Relaxed structures: RaPtCl6

Biaxial strain was applied to RaPtCl6 in the (0001) plane. Positive strain is tensile. Indices refer to the conventional cell of the ordered crystal (R-3m). The atoms and the rest of the lattice relaxed, so that the only stress is the imposed one.

RaPtCl6 (R-3m), relaxed in HSE06 (VASP):
{"group": "R-3m", "cell": {"a": 9.702, "c": 8.148}, "sites": [["Cl", "18h", 0.1109, 0.5555, 0.3353], ["Pt", "3b", 0, 0, 0.5], ["Ra", "3a", 0, 0, 0]]}

RaPtCl6 (R-3m), relaxed in SG4 (VASP):
{"group": "R-3m", "cell": {"a": 9.536, "c": 8.047}, "sites": [["Cl", "18h", 0.1072, 0.5536, 0.3373], ["Pt", "3b", 0, 0, 0.5], ["Ra", "3a", 0, 0, 0]]}

RaPtCl6 (R-3m), -0.75% biaxial strain in the (0001) plane, relaxed in HSE06 (VASP):
{"group": "R-3m", "cell": {"a": 9.626, "c": 8.179}, "sites": [["Cl", "18h", 0.1096, 0.5548, 0.335], ["Pt", "3b", 0, 0, 0.5], ["Ra", "3a", 0, 0, 0]]}

RaPtCl6 (R-3m), -0.75% biaxial strain in the (0001) plane, relaxed in PBEsol (VASP):
{"group": "R-3m", "cell": {"a": 9.325, "c": 8.104}, "sites": [["Cl", "18h", 0.1027, 0.5514, 0.3371], ["Pt", "3b", 0, 0, 0.5], ["Ra", "3a", 0, 0, 0]]}

RaPtCl6 (R-3m), -0.75% biaxial strain in the (0001) plane, relaxed in r2SCAN (VASP):
{"group": "R-3m", "cell": {"a": 9.427, "c": 8.249}, "sites": [["Cl", "18h", 0.1036, 0.5518, 0.3346], ["Pt", "3b", 0, 0, 0.5], ["Ra", "3a", 0, 0, 0]]}

RaPtCl6 (R-3m), -0.75% biaxial strain in the (0001) plane, relaxed in SG4 (VASP):
{"group": "R-3m", "cell": {"a": 9.463, "c": 8.075}, "sites": [["Cl", "18h", 0.1059, 0.553, 0.3371], ["Pt", "3b", 0, 0, 0.5], ["Ra", "3a", 0, 0, 0]]}

RaPtCl6 (R-3m), +0.75% biaxial strain in the (0001) plane, relaxed in HSE06 (VASP):
{"group": "R-3m", "cell": {"a": 9.772, "c": 8.119}, "sites": [["Cl", "18h", 0.1106, 0.2212, 0.6688], ["Pt", "3b", 0, 0, 0.5], ["Ra", "3a", 0, 0, 0]]}

RaPtCl6 (R-3m), +0.75% biaxial strain in the (0001) plane, relaxed in PBEsol (VASP):
{"group": "R-3m", "cell": {"a": 9.466, "c": 8.038}, "sites": [["Cl", "18h", 0.1049, 0.5525, 0.3373], ["Pt", "3b", 0, 0, 0.5], ["Ra", "3a", 0, 0, 0]]}

RaPtCl6 (R-3m), +0.75% biaxial strain in the (0001) plane, relaxed in r2SCAN (VASP):
{"group": "R-3m", "cell": {"a": 9.57, "c": 8.182}, "sites": [["Cl", "18h", 0.1059, 0.5529, 0.335], ["Pt", "3b", 0, 0, 0.5], ["Ra", "3a", 0, 0, 0]]}

RaPtCl6 (R-3m), +0.75% biaxial strain in the (0001) plane, relaxed in SG4 (VASP):
{"group": "R-3m", "cell": {"a": 9.606, "c": 8.017}, "sites": [["Cl", "18h", 0.1084, 0.5542, 0.3374], ["Pt", "3b", 0, 0, 0.5], ["Ra", "3a", 0, 0, 0]]}

RaPtCl6 (R-3m), +1.5% biaxial strain in the (0001) plane, relaxed in HSE06 (VASP):
{"group": "R-3m", "cell": {"a": 9.845, "c": 8.091}, "sites": [["Cl", "18h", 0.1099, 0.2199, 0.669], ["Pt", "3b", 0, 0, 0.5], ["Ra", "3a", 0, 0, 0]]}

RaPtCl6 (R-3m), +1.5% biaxial strain in the (0001) plane, relaxed in PBEsol (VASP):
{"group": "R-3m", "cell": {"a": 9.537, "c": 8.007}, "sites": [["Cl", "18h", 0.1061, 0.5531, 0.3375], ["Pt", "3b", 0, 0, 0.5], ["Ra", "3a", 0, 0, 0]]}

RaPtCl6 (R-3m), +1.5% biaxial strain in the (0001) plane, relaxed in r2SCAN (VASP):
{"group": "R-3m", "cell": {"a": 9.641, "c": 8.151}, "sites": [["Cl", "18h", 0.1071, 0.5535, 0.3352], ["Pt", "3b", 0, 0, 0.5], ["Ra", "3a", 0, 0, 0]]}

RaPtCl6 (R-3m), +1.5% biaxial strain in the (0001) plane, relaxed in SG4 (VASP):
{"group": "R-3m", "cell": {"a": 9.678, "c": 7.99}, "sites": [["Cl", "18h", 0.1097, 0.5548, 0.3375], ["Pt", "3b", 0, 0, 0.5], ["Ra", "3a", 0, 0, 0]]}

RaPtCl6 (R-3m), +1.5% biaxial strain in the (0001) plane, other dimensions held, relaxed in HSE06 (VASP):
{"group": "R-3m", "cell": {"a": 9.845, "c": 8.149}, "sites": [["Cl", "18h", 0.1097, 0.2194, 0.6687], ["Pt", "3b", 0, 0, 0.5], ["Ra", "3a", 0, 0, 0]]}

RaPtCl6 (R-3m), +1.5% biaxial strain in the (0001) plane, other dimensions held, relaxed in PBEsol (VASP):
{"group": "R-3m", "cell": {"a": 9.537, "c": 8.069}, "sites": [["Cl", "18h", 0.1067, 0.5533, 0.3372], ["Pt", "3b", 0, 0, 0.5], ["Ra", "3a", 0, 0, 0]]}

RaPtCl6 (R-3m), +1.5% biaxial strain in the (0001) plane, other dimensions held, relaxed in r2SCAN (VASP):
{"group": "R-3m", "cell": {"a": 9.641, "c": 8.214}, "sites": [["Cl", "18h", 0.1075, 0.5538, 0.3348], ["Pt", "3b", 0, 0, 0.5], ["Ra", "3a", 0, 0, 0]]}

RaPtCl6 (R-3m), +1.5% biaxial strain in the (0001) plane, other dimensions held, relaxed in SG4 (VASP):
{"group": "R-3m", "cell": {"a": 9.678, "c": 8.046}, "sites": [["Cl", "18h", 0.1102, 0.5551, 0.3373], ["Pt", "3b", 0, 0, 0.5], ["Ra", "3a", 0, 0, 0]]}
